Relaxed surfaces of TaNbC2 (I41/amd)

Miller indices refer to the conventional cell with roughly a = 4.5 Å, c = 8.9 Å. A slab's termination, or an adsorbate's site, needn't be the most stable one. Unless it was free, the lattice is the bulk crystal's, which may come from another functional.

A (001) slab (12 C, 6 Nb and 6 Ta atoms), relaxed in r2SCAN:
24
Lattice="4.4712 0 0 0 4.4712 0 0 0 26.1271" pbc="T T F"
C 0 0 7.404
C 2.236 2.236 7.449
Nb 2.236 0 7.62
Ta 0 2.236 7.609
C 2.236 0 9.707
C 0 2.236 9.661
Ta 2.236 2.236 9.746
Nb 0 0 9.758
Ta 2.236 0 11.916
Nb 0 2.236 11.914
C 0 0 11.985
C 2.236 2.236 11.958
C 2.236 0 14.142
Ta 0 0 14.211
C 0 2.236 14.169
Nb 2.236 2.236 14.214
C 0 0 16.42
Nb 2.236 0 16.369
Ta 0 2.236 16.381
C 2.236 2.236 16.466
Nb 0 0 18.507
Ta 2.236 2.236 18.518
C 2.236 0 18.723
C 0 2.236 18.678

A (100) slab (20 C, 10 Nb and 10 Ta atoms), relaxed in r2SCAN:
40
Lattice="4.4712 0 0 0 8.9492 0 0 0 23.8424" pbc="T T F"
C 2.236 0.02 7.377
C 0 2.218 7.377
C 2.236 4.453 7.41
C 0 6.734 7.41
Ta 0 0.01 7.586
Ta 2.236 2.228 7.586
Nb 0 4.461 7.576
Nb 2.236 6.726 7.576
Nb 0 2.253 9.685
C 2.236 2.253 9.677
C 0 4.491 9.683
Ta 2.236 4.487 9.695
Ta 0 6.699 9.695
C 2.236 6.695 9.683
C 0 8.934 9.677
Nb 2.236 8.933 9.685
Ta 0 0.008 11.921
C 2.236 0.024 11.921
C 0 2.213 11.921
Ta 2.236 2.229 11.921
C 2.236 4.449 11.921
Nb 0 4.464 11.921
C 0 6.737 11.921
Nb 2.236 6.723 11.921
Ta 2.236 4.487 14.148
Ta 0 6.699 14.148
Nb 0 2.253 14.157
C 2.236 2.253 14.165
C 0 4.491 14.16
C 2.236 6.695 14.16
C 0 8.934 14.165
Nb 2.236 8.933 14.157
Ta 0 0.01 16.257
Ta 2.236 2.228 16.257
Nb 0 4.461 16.266
Nb 2.236 6.726 16.266
C 2.236 4.453 16.432
C 0 6.734 16.432
C 2.236 0.02 16.466
C 0 2.218 16.466
